Relaxed structures: Fm-3m BaF2(111) on Fm-3m NaCl(100)

7 cells of BaF2(111) on 8 of NaCl(100), with [1-21] along [011]; the film is strained by +4.1% and +3.1% in the plane and −2.8% along its normal. The learned potential PET-MAD placed the film on the substrate, for up to three pairs of terminations. DFT then relaxed up to 6 Å on each side of the interface, with the rest of the substrate held and the rest of the film rigid, and the same atoms of each slab alone.

The interface (42 Ba, 56 Cl, 84 F and 56 Na atoms), relaxed in r2SCAN+rVV10:
238
Lattice="-7.8509 0 0 -3.9255 -15.7018 0 0 0 51.2" pbc="T T F"
Cl -9.811 -13.742 6.669
Cl -5.885 -13.742 6.669
Cl -9.811 -9.816 6.669
Cl -5.885 -9.816 6.669
Cl -5.885 -5.891 6.669
Cl -1.96 -5.891 6.669
Cl -5.885 -1.965 6.669
Cl -1.96 -1.965 6.669
Na -7.848 -11.777 6.776
Na -3.922 -11.777 6.776
Na -7.848 -7.852 6.776
Na -3.922 -7.852 6.776
Na -7.848 -3.926 6.776
Na -3.922 -3.926 6.776
Na -7.848 -0.001 6.776
Na -3.922 -0.001 6.776
Na -9.803 -13.734 9.483
Na -5.877 -13.734 9.483
Cl -7.848 -11.777 9.514
Cl -3.923 -11.777 9.514
Na -9.803 -9.809 9.483
Na -5.877 -9.809 9.483
Cl -7.848 -7.851 9.514
Cl -3.923 -7.851 9.514
Na -5.877 -5.883 9.483
Na -1.952 -5.883 9.483
Cl -7.848 -3.926 9.514
Cl -3.923 -3.926 9.514
Na -5.877 -1.958 9.483
Na -1.952 -1.958 9.483
Cl -7.848 -0.001 9.514
Cl -3.923 -0.001 9.514
Cl -9.814 -13.739 12.282
Cl -5.888 -13.739 12.282
Na -7.851 -11.776 12.282
Na -3.926 -11.776 12.282
Cl -9.814 -9.814 12.282
Cl -5.888 -9.814 12.282
Na -7.851 -7.851 12.282
Na -3.926 -7.851 12.282
Cl -5.888 -5.888 12.282
Cl -1.963 -5.888 12.282
Na -7.851 -3.925 12.282
Na -3.925 -3.925 12.282
Cl -5.888 -1.963 12.282
Cl -1.963 -1.963 12.282
Na -3.926 0 12.282
Na 0 0 12.282
Na -9.814 -13.739 15.057
Na -5.888 -13.739 15.057
Cl -7.851 -11.776 15.057
Cl -3.926 -11.776 15.057
Na -9.814 -9.814 15.057
Na -5.888 -9.814 15.057
Cl -7.851 -7.851 15.057
Cl -3.926 -7.851 15.057
Na -5.888 -5.888 15.057
Na -1.963 -5.888 15.057
Cl -7.851 -3.925 15.057
Cl -3.925 -3.925 15.057
Na -5.888 -1.963 15.057
Na -1.963 -1.963 15.057
Cl -3.925 0 15.057
Cl 0 0 15.057
Cl -9.814 -13.739 17.833
Cl -5.888 -13.739 17.833
Na -7.851 -11.776 17.833
Na -3.926 -11.776 17.833
Cl -9.814 -9.814 17.833
Cl -5.888 -9.814 17.833
Na -7.851 -7.851 17.833
Na -3.926 -7.851 17.833
Cl -5.888 -5.888 17.833
Cl -1.963 -5.888 17.833
Na -7.851 -3.925 17.833
Na -3.925 -3.925 17.833
Cl -5.888 -1.963 17.833
Cl -1.963 -1.963 17.833
Na -3.926 0 17.833
Na 0 0 17.833
Cl -3.925 -15.679 20.638
Na -5.888 -13.731 20.647
Cl -7.85 -11.776 20.632
Na -9.784 -9.81 20.639
Na -5.91 -9.82 20.586
Cl -7.843 -7.832 20.619
Cl -3.92 -7.831 20.555
Na -5.91 -5.876 20.571
Na -1.927 -5.877 20.631
Cl -7.843 -3.919 20.624
Cl -3.92 -3.925 20.562
Na -5.908 -1.933 20.593
Na -1.937 -1.944 20.641
Na -9.813 -13.723 20.652
Cl -3.923 -11.743 20.654
Cl -3.924 -0.008 20.653
Na -3.949 -7.814 23.195
Na -3.947 -3.938 23.211
Cl -5.931 -9.766 23.339
Cl -5.899 -13.767 23.424
Cl -9.819 -13.653 23.433
Cl -9.758 -9.681 23.44
Cl -5.86 -5.867 23.362
Cl -1.92 -2.055 23.443
Cl -5.925 -1.959 23.35
Na -3.912 -15.568 23.496
Na -7.834 -11.847 23.491
Na -3.931 -11.556 23.493
Na -7.807 -7.817 23.477
Cl -1.943 -5.875 23.479
Na -7.809 -3.903 23.481
Na -3.929 -0.16 23.497
F -3.776 -14.973 25.733
F -7.693 -12.381 25.733
F -3.837 -10.613 25.678
F -7.632 -7.993 25.731
F -7.635 -3.663 25.732
F -3.831 -1.026 25.68
F -3.725 -5.806 26.071
Ba -6.321 -10.284 26.543
Ba -2.352 -8.046 26.523
Ba -2.351 -3.582 26.531
Ba -6.319 -1.355 26.545
Ba -6.321 -14.729 26.553
Ba -10.244 -12.607 26.552
Ba -6.285 -5.821 26.577
F -4.967 -8.129 27.341
F -4.971 -3.504 27.347
F -8.953 -14.758 27.398
F -5.022 -12.58 27.397
F -8.982 -10.275 27.366
F -8.904 -5.82 27.382
F -1.128 -1.36 27.37
F -2.38 -8.053 29.129
F -2.379 -3.574 29.135
F -6.315 -14.784 29.169
F -10.24 -12.544 29.166
F -6.319 -10.293 29.164
F -6.295 -5.815 29.181
F -6.319 -1.334 29.165
Ba -8.928 -14.788 29.997
Ba -5.002 -12.541 29.997
Ba -8.928 -10.302 29.983
Ba -4.989 -8.061 29.983
Ba -8.925 -5.814 29.99
Ba -4.99 -3.567 29.984
Ba -1.077 -1.324 29.985
F -11.537 -14.786 30.809
F -7.611 -12.543 30.809
F -3.686 -10.3 30.809
F -7.611 -8.057 30.809
F -3.686 -5.814 30.809
F -7.611 -3.571 30.809
F -3.686 -1.327 30.809
F -8.926 -14.784 32.618
F -5 -12.541 32.618
F -8.926 -10.298 32.618
F -5 -8.055 32.618
F -8.926 -5.811 32.618
F -5 -3.568 32.618
F -1.075 -1.325 32.618
Ba -11.539 -14.785 33.44
Ba -7.614 -12.542 33.44
Ba -3.688 -10.299 33.44
Ba -7.614 -8.056 33.44
Ba -3.688 -5.812 33.44
Ba -7.614 -3.569 33.44
Ba -3.688 -1.326 33.44
F -6.303 -14.786 34.262
F -10.228 -12.543 34.262
F -6.303 -10.3 34.262
F -2.377 -8.057 34.262
F -6.303 -5.814 34.262
F -2.377 -3.571 34.262
F -6.303 -1.327 34.262
F -11.543 -14.784 36.071
F -7.617 -12.541 36.071
F -3.692 -10.298 36.071
F -7.617 -8.055 36.071
F -3.692 -5.811 36.071
F -7.617 -3.568 36.071
F -3.692 -1.325 36.071
Ba -6.305 -14.785 36.893
Ba -10.231 -12.542 36.893
Ba -6.305 -10.299 36.893
Ba -2.38 -8.056 36.893
Ba -6.305 -5.812 36.893
Ba -2.38 -3.569 36.893
Ba -6.305 -1.326 36.893
F -8.92 -14.786 37.715
F -4.994 -12.543 37.715
F -8.92 -10.3 37.715
F -4.994 -8.057 37.715
F -8.92 -5.814 37.715
F -4.994 -3.571 37.715
F -1.069 -1.327 37.715
F -6.309 -14.784 39.524
F -10.234 -12.541 39.524
F -6.309 -10.298 39.524
F -2.383 -8.055 39.524
F -6.309 -5.811 39.524
F -2.383 -3.568 39.524
F -6.309 -1.325 39.524
Ba -8.929 -14.785 40.36
Ba -5.004 -12.542 40.36
Ba -8.929 -10.299 40.36
Ba -5.004 -8.055 40.36
Ba -8.929 -5.812 40.36
Ba -5.004 -3.569 40.36
Ba -1.078 -1.326 40.36
F -11.535 -14.783 41.197
F -7.61 -12.54 41.197
F -3.684 -10.297 41.197
F -7.61 -8.053 41.197
F -3.684 -5.81 41.197
F -7.61 -3.567 41.197
F -3.684 -1.324 41.197
F -8.924 -14.785 42.971
F -4.999 -12.542 42.971
F -8.924 -10.299 42.971
F -4.999 -8.056 42.971
F -8.924 -5.812 42.971
F -4.999 -3.569 42.971
F -1.073 -1.326 42.971
Ba -11.541 -14.787 43.797
Ba -7.615 -12.544 43.797
Ba -3.69 -10.301 43.797
Ba -7.615 -8.058 43.797
Ba -3.69 -5.815 43.797
Ba -7.615 -3.572 43.797
Ba -3.69 -1.328 43.797
F -6.301 -14.783 44.509
F -10.227 -12.54 44.509
F -6.301 -10.296 44.509
F -2.376 -8.053 44.509
F -6.301 -5.81 44.509
F -2.376 -3.567 44.509
F -6.301 -1.324 44.509

The strained slab of Fm-3m BaF2(111) alone (42 Ba and 84 F atoms), relaxed in r2SCAN+rVV10:
126
Lattice="-7.8509 0 0 -3.9255 -15.7018 0 0 0 32" pbc="T T F"
F -11.538 -14.783 6.656
F -7.612 -12.54 6.656
F -3.687 -10.297 6.656
F -7.613 -8.054 6.656
F -3.687 -5.811 6.656
F -7.612 -3.568 6.656
F -3.687 -1.325 6.656
Ba -6.305 -14.783 7.369
Ba -10.23 -12.54 7.369
Ba -6.305 -10.297 7.369
Ba -2.379 -8.053 7.369
Ba -6.305 -5.81 7.369
Ba -2.379 -3.567 7.369
Ba -6.305 -1.324 7.369
F -8.917 -14.783 8.196
F -4.992 -12.54 8.196
F -8.917 -10.296 8.196
F -4.992 -8.053 8.196
F -8.917 -5.81 8.196
F -4.992 -3.567 8.196
F -1.066 -1.324 8.196
F -6.305 -14.778 9.97
F -10.231 -12.535 9.97
F -6.305 -10.292 9.97
F -2.38 -8.049 9.97
F -6.305 -5.806 9.97
F -2.38 -3.563 9.97
F -6.305 -1.32 9.97
Ba -8.92 -14.779 10.809
Ba -4.994 -12.536 10.809
Ba -8.92 -10.293 10.809
Ba -4.994 -8.05 10.809
Ba -8.92 -5.807 10.809
Ba -4.994 -3.564 10.809
Ba -1.069 -1.321 10.809
F -11.532 -14.779 11.643
F -7.607 -12.536 11.643
F -3.681 -10.292 11.643
F -7.607 -8.049 11.643
F -3.681 -5.806 11.643
F -7.607 -3.563 11.643
F -3.681 -1.32 11.643
F -8.921 -14.777 13.453
F -4.996 -12.533 13.453
F -8.921 -10.29 13.453
F -4.996 -8.047 13.453
F -8.921 -5.804 13.453
F -4.996 -3.561 13.453
F -1.07 -1.318 13.453
Ba -11.535 -14.777 14.275
Ba -7.609 -12.534 14.275
Ba -3.684 -10.291 14.275
Ba -7.609 -8.048 14.275
Ba -3.684 -5.805 14.275
Ba -7.609 -3.562 14.275
Ba -3.684 -1.319 14.275
F -6.298 -14.779 15.096
F -10.224 -12.536 15.096
F -6.298 -10.292 15.096
F -2.373 -8.049 15.096
F -6.298 -5.806 15.096
F -2.373 -3.563 15.096
F -6.298 -1.32 15.096
F -11.538 -14.777 16.906
F -7.613 -12.533 16.906
F -3.687 -10.29 16.906
F -7.613 -8.047 16.906
F -3.687 -5.804 16.906
F -7.613 -3.561 16.906
F -3.687 -1.318 16.906
Ba -6.301 -14.777 17.728
Ba -10.226 -12.534 17.728
Ba -6.301 -10.291 17.728
Ba -2.375 -8.048 17.728
Ba -6.301 -5.805 17.728
Ba -2.375 -3.562 17.728
Ba -6.301 -1.319 17.728
F -8.915 -14.779 18.549
F -4.99 -12.536 18.549
F -8.915 -10.292 18.549
F -4.99 -8.049 18.549
F -8.915 -5.806 18.549
F -4.99 -3.563 18.549
F -1.064 -1.32 18.549
F -6.304 -14.777 20.359
F -10.23 -12.533 20.359
F -6.304 -10.29 20.359
F -2.379 -8.047 20.359
F -6.304 -5.804 20.359
F -2.379 -3.561 20.359
F -6.304 -1.318 20.359
Ba -8.925 -14.777 21.195
Ba -4.999 -12.534 21.195
Ba -8.925 -10.291 21.195
Ba -4.999 -8.048 21.195
Ba -8.925 -5.805 21.195
Ba -4.999 -3.562 21.195
Ba -1.074 -1.319 21.195
F -11.531 -14.775 22.032
F -7.605 -12.532 22.032
F -3.68 -10.289 22.032
F -7.605 -8.046 22.032
F -3.68 -5.803 22.032
F -7.605 -3.56 22.032
F -3.68 -1.317 22.032
F -8.92 -14.777 23.805
F -4.994 -12.534 23.805
F -8.92 -10.291 23.805
F -4.994 -8.048 23.805
F -8.92 -5.805 23.805
F -4.994 -3.562 23.805
F -1.069 -1.319 23.805
Ba -11.536 -14.78 24.632
Ba -7.611 -12.537 24.632
Ba -3.685 -10.293 24.632
Ba -7.611 -8.05 24.632
Ba -3.685 -5.807 24.632
Ba -7.611 -3.564 24.632
Ba -3.685 -1.321 24.632
F -6.297 -14.775 25.344
F -10.222 -12.532 25.344
F -6.297 -10.289 25.344
F -2.371 -8.046 25.344
F -6.297 -5.803 25.344
F -2.371 -3.56 25.344
F -6.296 -1.317 25.344
